Relaxed point defects in SrNb8O14 (Pbam)

Each is one defect in a periodic cell, named by the atoms that it adds and removes. Nearby atoms may have rearranged, and its site needn't be the most stable one. Unless it was free, the lattice is the bulk crystal's, which may come from another functional.

One interstitial H atom (HNb32O56Sr4, charge +1), loosely relaxed in HSE06:
93
Lattice="9.2551 0 5.9489 -9.2551 0 5.9489 0 -10.2815 5.9489" pbc="T T T"
O -0.007 -0.012 2.937
O -2.474 -1.853 2.966
Nb 1.061 -1.698 2.964
O -2.423 -4.263 4.456
O -4.576 -2.62 4.461
O 0.042 -2.539 4.463
O 2.208 -0.898 4.454
Nb -3.464 -0.811 4.542
Nb -1.165 -5.94 4.555
Nb 1.152 -4.364 4.554
Nb 5.779 -0.796 4.561
Nb 1.102 -6.84 5.926
O -2.452 -6.712 5.926
O 2.437 -3.592 5.926
Nb -1.117 -3.466 5.927
Nb -5.751 -1.718 5.927
Nb 3.51 -1.702 5.928
O -2.189 -1.571 5.928
O 7.065 -1.574 5.928
H -4.635 -0.012 5.927
Sr 0.006 -0.001 5.949
Nb -1.166 -5.941 7.298
Nb 1.15 -4.365 7.297
Nb -3.461 -0.811 7.315
Nb 5.78 -0.798 7.294
O -2.225 -9.405 7.399
O -0.059 -7.764 7.39
O 4.561 -7.686 7.393
O 2.408 -6.043 7.397
O -2.423 -4.263 7.397
O 6.833 -4.267 7.397
O -4.577 -2.619 7.394
O 4.676 -2.625 7.394
O -9.209 -2.54 7.39
O 0.044 -2.541 7.39
O -7.038 -0.898 7.397
O 2.208 -0.9 7.4
Nb -1.076 -8.607 8.895
O 2.457 -8.452 8.888
O -2.171 -6.999 8.904
O 7.084 -6.999 8.9
Nb -5.719 -6.821 8.887
Nb 3.535 -6.823 8.916
O -4.635 -5.153 8.898
O -0.008 -5.152 8.905
O 4.62 -5.152 8.898
Nb -3.55 -3.483 8.916
Nb 5.703 -3.485 8.888
O -7.098 -3.306 8.898
O 2.157 -3.306 8.901
O -2.472 -1.853 8.892
Nb 1.062 -1.698 8.894
O -4.635 -0.011 8.9
O -0.007 -0.012 8.887
O 4.621 -0.012 8.903
O -2.228 -9.41 10.406
O 7.035 -9.407 10.403
O -0.059 -7.767 10.411
O 9.199 -7.766 10.412
O -4.693 -7.686 10.409
O 4.565 -7.68 10.408
O -6.847 -6.042 10.404
O 2.407 -6.038 10.404
O -2.424 -4.266 10.406
O -4.58 -2.623 10.409
O 0.044 -2.538 10.412
O 2.215 -0.896 10.405
Nb -5.808 -9.494 10.488
Nb 3.46 -9.507 10.509
Nb -1.161 -5.945 10.505
Nb 1.148 -4.359 10.503
O -7.081 -8.734 11.876
O 2.175 -8.731 11.876
Nb -3.519 -8.588 11.876
Nb 5.731 -8.602 11.876
Nb 1.1 -6.844 11.875
O -2.455 -6.733 11.875
Sr -4.657 -5.151 11.88
Sr 4.642 -5.154 11.879
O 2.44 -3.573 11.875
Nb -1.115 -3.462 11.876
Sr -0.021 -0.022 11.893
Nb 3.462 -9.509 13.241
Nb -1.162 -5.946 13.246
Nb 1.147 -4.36 13.246
Nb -5.807 -9.496 13.261
O -2.232 -9.408 13.346
O -0.061 -7.767 13.338
O 4.565 -7.682 13.342
O 2.408 -6.04 13.345
O -0.007 -5.153 14.845
Nb -1.076 -8.607 14.862
O 2.459 -8.453 14.86

One interstitial H atom (HNb32O56Sr4, atomic moments summing to 0.9 μB), relaxed in HSE06:
93
Lattice="9.2551 0 5.9489 -9.2551 0 5.9489 0 -10.2815 5.9489" pbc="T T T"
O -0.007 -0.012 2.937
O -2.472 -1.85 2.967
Nb 1.064 -1.695 2.963
O -2.426 -4.266 4.459
O 0.041 -2.543 4.464
O 2.21 -0.895 4.454
Nb -3.464 -0.81 4.543
Nb -1.165 -5.937 4.559
Nb 1.151 -4.366 4.557
Nb 5.779 -0.796 4.563
Nb 1.099 -6.838 5.927
O -2.457 -6.714 5.926
O 2.443 -3.591 5.926
Nb -1.114 -3.467 5.926
Nb -5.743 -1.712 5.927
Nb 3.516 -1.7 5.927
O -2.186 -1.571 5.927
O 7.071 -1.574 5.927
H -4.635 -0.011 5.927
Sr 0.009 -0.003 5.947
Sr 9.231 -0.02 5.944
Nb -1.165 -5.939 7.295
Nb 1.15 -4.368 7.294
Nb -3.466 -0.81 7.31
Nb 5.78 -0.797 7.291
O -2.227 -9.409 7.399
O -0.058 -7.761 7.389
O 4.567 -7.691 7.397
O 2.41 -6.039 7.394
O -2.425 -4.267 7.393
O 6.832 -4.269 7.393
O -4.582 -2.616 7.397
O 4.671 -2.62 7.396
O 0.042 -2.546 7.389
O -7.037 -0.894 7.396
O 2.211 -0.896 7.399
Nb -1.079 -8.61 8.896
O 2.457 -8.455 8.887
O -2.17 -6.996 8.904
O 7.084 -6.996 8.9
Nb -5.716 -6.822 8.888
Nb 3.539 -6.824 8.915
O -4.635 -5.153 8.898
O -0.007 -5.152 8.906
O 4.62 -5.152 8.898
Nb -3.553 -3.482 8.915
Nb 5.701 -3.483 8.888
O -7.1 -3.309 8.897
O 2.156 -3.309 8.901
O -2.473 -1.849 8.888
Nb 1.065 -1.695 8.894
O -4.635 -0.012 8.899
O -0.007 -0.012 8.887
O 4.621 -0.012 8.904
O -2.23 -9.414 10.407
O 7.032 -9.411 10.404
O -0.058 -7.762 10.413
O 9.2 -7.76 10.413
O -4.687 -7.689 10.406
O 4.57 -7.685 10.407
O -6.846 -6.038 10.408
O 2.408 -6.035 10.409
O -2.424 -4.269 10.408
O -4.584 -2.619 10.406
O 4.673 -2.615 10.406
O 0.044 -2.541 10.413
O 2.218 -0.891 10.406
Nb -5.804 -9.494 10.492
Nb 3.46 -9.509 10.512
Nb -1.163 -5.943 10.507
Nb 1.148 -4.361 10.507
O -7.084 -8.735 11.876
O 2.17 -8.731 11.877
Nb -3.526 -8.592 11.876
Nb 5.725 -8.605 11.877
Nb 1.096 -6.842 11.876
O -2.463 -6.735 11.875
Sr 4.642 -5.158 11.878
Sr -4.656 -5.148 11.879
O 2.448 -3.57 11.875
Nb -1.112 -3.463 11.875
Nb 3.462 -9.51 13.24
Nb -1.163 -5.944 13.244
Nb 1.147 -4.362 13.242
Nb -5.806 -9.496 13.26
O -2.234 -9.413 13.345
O -0.061 -7.763 13.338
O 4.569 -7.686 13.345
O 2.409 -6.037 13.343
O 0.045 -2.544 13.338
O -0.007 -5.152 14.845
Nb -1.08 -8.61 14.862
O 2.459 -8.456 14.864

One interstitial H atom (HNb32O56Sr4, charge -1), loosely relaxed in HSE06:
93
Lattice="9.2551 0 5.9489 -9.2551 0 5.9489 0 -10.2815 5.9489" pbc="T T T"
O -0.002 -5.12 2.963
O -2.466 -1.839 2.956
Nb 1.099 -1.709 2.955
O -2.421 -4.268 4.452
O -4.563 -2.612 4.469
O 0.045 -2.524 4.464
O 2.217 -0.887 4.455
Nb -1.14 -5.971 4.558
Nb 1.146 -4.353 4.58
Nb -3.483 -0.781 4.56
Nb 5.793 -0.764 4.566
Sr -0.009 -0.007 5.644
Nb 1.107 -6.809 5.943
O -2.455 -6.691 5.932
Sr -4.632 -5.132 5.946
O 2.436 -3.56 5.95
Nb -1.123 -3.452 5.927
Nb -5.742 -1.684 5.91
Nb 3.516 -1.676 5.948
O -2.194 -1.559 5.917
O 7.064 -1.556 5.94
Sr 4.623 -5.133 5.963
Sr -0.003 -10.263 6.226
Nb -1.156 -5.905 7.299
Nb 1.127 -4.288 7.324
Nb -3.474 -0.79 7.299
Nb 5.776 -0.777 7.301
O -2.226 -9.376 7.413
O -0.055 -7.739 7.409
O 4.561 -7.664 7.398
O 2.408 -5.986 7.418
O 6.834 -4.277 7.415
O -2.426 -4.243 7.399
O -4.581 -2.611 7.4
O 4.687 -2.603 7.397
O -9.209 -2.527 7.405
O 0.005 -2.493 7.395
O -7.041 -0.886 7.412
O 2.234 -0.878 7.421
O -4.621 -10.256 8.904
O -0.006 -10.275 8.924
Nb -1.107 -8.559 8.911
O 2.456 -8.427 8.899
O 7.232 -7.12 8.912
O -2.182 -6.958 8.914
Nb -5.703 -6.821 8.918
Nb 3.519 -6.8 8.911
O -4.634 -5.134 8.898
O -0.008 -5.146 8.911
O 4.623 -5.133 8.893
Nb 5.729 -3.468 8.908
Nb -3.562 -3.447 8.92
O -7.082 -3.309 8.911
O 2.014 -3.146 8.913
O -2.455 -1.84 8.904
Nb 0.925 -1.47 8.881
O -4.644 -0.01 8.904
O -0.056 -0.031 9.84
O -2.224 -9.382 10.407
O 6.936 -9.333 10.372
O -4.677 -7.664 10.417
O -0.055 -7.743 10.415
O 4.549 -7.652 10.419
O 9.229 -7.704 10.4
O -6.831 -6.01 10.428
O 2.414 -6.002 10.402
O -2.435 -4.257 10.427
O -4.585 -2.603 10.415
O 0.02 -2.585 10.392
O 2.292 -0.919 10.373
Nb -5.799 -9.496 10.515
Nb 3.469 -9.485 10.507
Nb -1.155 -5.913 10.531
Nb 1.132 -4.303 10.509
O -7.071 -8.707 11.89
O 2.179 -8.713 11.869
Nb -3.522 -8.592 11.9
Nb 5.731 -8.58 11.862
Nb 1.112 -6.816 11.878
O -2.447 -6.706 11.899
O 2.446 -3.575 11.881
Nb -1.114 -3.455 11.888
Nb -5.781 -9.49 13.249
Nb 3.463 -9.481 13.247
Nb 1.146 -4.363 13.246
Nb -1.139 -5.974 13.272
O 2.416 -6.025 13.35
O -2.229 -9.399 13.37
O -0.016 -7.749 13.354
O 4.568 -7.655 13.352
H 0.043 -10.226 13.798
Nb -0.926 -8.798 14.832
O 2.439 -8.43 14.855
